Relaxed structures: Cmc21 WP2(010) on P4/mmm TiAl(101)

6 cells of WP2(010) on 7 of TiAl(101), with [001] along [10-1]; the film is strained by +3.2% and −0.7% in the plane and −0.5% along its normal. The learned potential PET-MAD placed the film on the substrate, for up to three pairs of terminations. DFT then relaxed up to 6 Å on each side of the interface, with the rest of the substrate held and the rest of the film rigid, and the same atoms of each slab alone.

The interface (35 Al, 72 P, 35 Ti and 36 W atoms), relaxed in r2SCAN+rVV10:
178
Lattice="0 4.9365 0 -19.6434 0 0 0 0 40.32" pbc="T T F"
Al -18.242 1.052 6.831
Al -15.436 1.052 6.831
Al -12.63 1.052 6.831
Al -9.823 1.052 6.831
Al -7.017 1.052 6.831
Al -4.211 1.052 6.831
Al -1.405 1.052 6.831
Ti -16.839 3.506 6.952
Ti -14.032 3.506 6.952
Ti -11.226 3.506 6.952
Ti -8.42 3.506 6.952
Ti -5.614 3.506 6.952
Ti -2.808 3.506 6.952
Ti -0.002 3.506 6.952
Ti -16.838 0.156 9.232
Ti -14.032 0.156 9.232
Ti -11.226 0.156 9.232
Ti -8.42 0.156 9.232
Ti -5.614 0.156 9.232
Ti -2.807 0.156 9.232
Ti -0.001 0.156 9.232
Al -18.239 2.625 9.209
Al -15.433 2.625 9.209
Al -12.627 2.625 9.209
Al -9.821 2.625 9.209
Al -7.015 2.625 9.209
Al -4.208 2.625 9.209
Al -1.402 2.625 9.209
Ti -16.837 1.746 11.521
Ti -14.031 1.746 11.521
Ti -11.225 1.746 11.521
Ti -8.419 1.746 11.521
Ti -5.612 1.746 11.521
Ti -2.806 1.746 11.521
Ti 0 1.746 11.521
Al -18.24 4.214 11.521
Al -15.434 4.214 11.521
Al -12.628 4.214 11.521
Al -9.822 4.214 11.521
Al -7.016 4.214 11.521
Al -4.209 4.214 11.521
Al -1.403 4.214 11.521
Al -15.422 0.859 13.731
Al -9.838 0.841 13.824
Al -1.373 0.835 13.848
Al -18.223 0.851 13.776
Al -12.639 0.855 13.756
Ti -19.619 3.297 13.837
Ti -16.814 3.28 13.831
Ti -14.039 3.284 13.83
Ti -11.243 3.286 13.832
Al -7.028 0.824 13.876
Al -4.193 0.819 13.882
Ti -8.429 3.293 13.856
Ti -5.609 3.271 13.875
Ti -2.786 3.283 13.866
Ti -11.422 0.004 16.043
Ti -16.705 0.058 15.972
Ti -14.091 0.06 15.977
Al -18.175 2.405 16.137
Al -9.883 2.391 16.116
Al -7.051 2.373 16.13
Al -4.175 2.368 16.135
Al -1.324 2.382 16.12
Ti -19.398 4.913 16.113
Al -15.417 2.44 16.245
Al -12.667 2.42 16.163
Ti -8.611 4.903 16.203
Ti -5.634 4.893 16.233
Ti -2.634 4.896 16.22
P -17.32 4.105 18.035
P -10.388 4.187 18.018
P -7.218 4.231 18.035
P -4.084 4.239 18.037
P -0.937 4.199 18.027
P -13.734 4.079 18.074
W -15.496 0.619 19.095
W -18.822 0.648 19.189
W -12.18 0.638 19.164
W -8.892 0.67 19.243
W -5.663 0.679 19.27
W -2.438 0.674 19.257
P -17.121 2.439 19.346
P -10.565 2.5 19.348
P -13.863 2.411 19.359
P -7.29 2.534 19.365
P -4.044 2.54 19.368
P -0.783 2.513 19.359
P -17.118 0.046 20.919
P -13.864 0.038 20.919
P -10.583 0.063 20.962
P -7.303 0.067 21.006
P -4.037 0.069 21.01
P -0.761 0.066 20.98
W -18.772 3.114 21.167
W -15.492 3.094 21.162
W -12.213 3.105 21.166
W -8.939 3.128 21.177
W -5.67 3.133 21.189
W -2.402 3.131 21.183
P -17.128 1.637 22.378
P -13.855 1.632 22.378
P -10.585 1.657 22.397
P -7.31 1.671 22.413
P -4.033 1.673 22.416
P -0.755 1.664 22.404
P -18.766 4.101 23.488
P -15.492 4.101 23.488
P -12.219 4.101 23.488
P -8.945 4.101 23.488
P -5.671 4.101 23.488
P -2.397 4.101 23.488
W -17.129 0.644 24.682
W -13.855 0.644 24.682
W -10.581 0.644 24.682
W -7.308 0.644 24.682
W -4.034 0.644 24.682
W -0.76 0.644 24.682
P -18.765 2.521 24.945
P -15.492 2.521 24.945
P -12.218 2.521 24.945
P -8.944 2.521 24.945
P -5.67 2.521 24.945
P -2.396 2.521 24.945
P -18.766 0.052 26.472
P -15.492 0.052 26.472
P -12.218 0.052 26.472
P -8.944 0.052 26.472
P -5.671 0.052 26.472
P -2.397 0.052 26.472
W -17.129 3.112 26.736
W -13.855 3.112 26.736
W -10.581 3.112 26.736
W -7.307 3.112 26.736
W -4.033 3.112 26.736
W -0.759 3.112 26.736
P -18.766 1.632 27.93
P -15.492 1.632 27.93
P -12.219 1.632 27.93
P -8.945 1.632 27.93
P -5.671 1.632 27.93
P -2.397 1.632 27.93
P -17.127 4.127 29.028
P -13.853 4.127 29.028
P -10.579 4.127 29.028
P -7.306 4.127 29.028
P -4.032 4.127 29.028
P -0.758 4.127 29.028
W -18.763 0.635 30.256
W -15.489 0.635 30.256
W -12.215 0.635 30.256
W -8.941 0.635 30.256
W -5.667 0.635 30.256
W -2.393 0.635 30.256
P -17.125 2.495 30.418
P -13.851 2.495 30.418
P -10.577 2.495 30.418
P -7.303 2.495 30.418
P -4.029 2.495 30.418
P -0.756 2.495 30.418
W -18.762 3.085 32.12
W -15.489 3.085 32.12
W -12.215 3.085 32.12
W -8.941 3.085 32.12
W -5.667 3.085 32.12
W -2.393 3.085 32.12
P -17.126 0.07 32.169
P -13.852 0.07 32.169
P -10.579 0.07 32.169
P -7.305 0.07 32.169
P -4.031 0.07 32.169
P -0.757 0.07 32.169
P -17.126 1.836 33.515
P -13.852 1.836 33.515
P -10.578 1.836 33.515
P -7.304 1.836 33.515
P -4.03 1.836 33.515
P -0.756 1.836 33.515

The strained slab of Cmc21 WP2(010) alone (72 P and 36 W atoms), relaxed in r2SCAN+rVV10:
108
Lattice="0 4.9365 0 -19.6434 0 0 0 0 28.8" pbc="T T F"
P -17.105 4.192 6.577
P -13.832 4.192 6.577
P -10.558 4.192 6.577
P -7.284 4.192 6.577
P -4.01 4.192 6.577
P -0.736 4.192 6.577
W -18.742 0.557 7.927
W -15.468 0.557 7.927
W -12.194 0.557 7.927
W -8.921 0.557 7.927
W -5.647 0.557 7.927
W -2.373 0.557 7.927
P -17.105 2.5 8.019
P -13.831 2.5 8.019
P -10.557 2.5 8.019
P -7.284 2.5 8.019
P -4.01 2.5 8.019
P -0.736 2.5 8.019
P -17.105 0.017 9.672
P -13.831 0.017 9.672
P -10.557 0.017 9.672
P -7.284 0.017 9.672
P -4.01 0.017 9.672
P -0.736 0.017 9.672
W -18.742 3.072 9.86
W -15.468 3.072 9.86
W -12.195 3.072 9.86
W -8.921 3.072 9.86
W -5.647 3.072 9.86
W -2.373 3.072 9.86
P -17.105 1.613 11.094
P -13.832 1.613 11.094
P -10.558 1.613 11.094
P -7.284 1.613 11.094
P -4.01 1.613 11.094
P -0.736 1.613 11.094
P -18.743 4.046 12.182
P -15.469 4.046 12.182
P -12.195 4.046 12.182
P -8.921 4.046 12.182
P -5.648 4.046 12.182
P -2.374 4.046 12.182
W -17.106 0.588 13.376
W -13.832 0.588 13.376
W -10.558 0.588 13.376
W -7.284 0.588 13.376
W -4.01 0.588 13.376
W -0.737 0.588 13.376
P -18.742 2.465 13.64
P -15.468 2.465 13.64
P -12.195 2.465 13.64
P -8.921 2.465 13.64
P -5.647 2.465 13.64
P -2.373 2.465 13.64
P -18.743 4.933 15.166
P -15.469 4.933 15.166
P -12.195 4.933 15.166
P -8.921 4.933 15.166
P -5.647 4.933 15.166
P -2.373 4.933 15.166
W -17.106 3.056 15.43
W -13.832 3.056 15.43
W -10.558 3.056 15.43
W -7.284 3.056 15.43
W -4.01 3.056 15.43
W -0.736 3.056 15.43
P -18.743 1.577 16.624
P -15.469 1.577 16.624
P -12.195 1.577 16.624
P -8.921 1.577 16.624
P -5.648 1.577 16.624
P -2.374 1.577 16.624
P -17.104 4.072 17.722
P -13.83 4.072 17.722
P -10.556 4.072 17.722
P -7.282 4.072 17.722
P -4.008 4.072 17.722
P -0.735 4.072 17.722
W -18.74 0.58 18.95
W -15.466 0.58 18.95
W -12.192 0.58 18.95
W -8.918 0.58 18.95
W -5.644 0.58 18.95
W -2.37 0.58 18.95
P -17.102 2.439 19.112
P -13.828 2.439 19.112
P -10.554 2.439 19.112
P -7.28 2.439 19.112
P -4.006 2.439 19.112
P -0.732 2.439 19.112
W -18.739 3.029 20.814
W -15.465 3.029 20.814
W -12.191 3.029 20.814
W -8.918 3.029 20.814
W -5.644 3.029 20.814
W -2.37 3.029 20.814
P -17.103 0.015 20.863
P -13.829 0.015 20.863
P -10.555 0.015 20.863
P -7.281 0.015 20.863
P -4.008 0.015 20.863
P -0.734 0.015 20.863
P -17.102 1.78 22.209
P -13.829 1.78 22.209
P -10.555 1.78 22.209
P -7.281 1.78 22.209
P -4.007 1.78 22.209
P -0.733 1.78 22.209
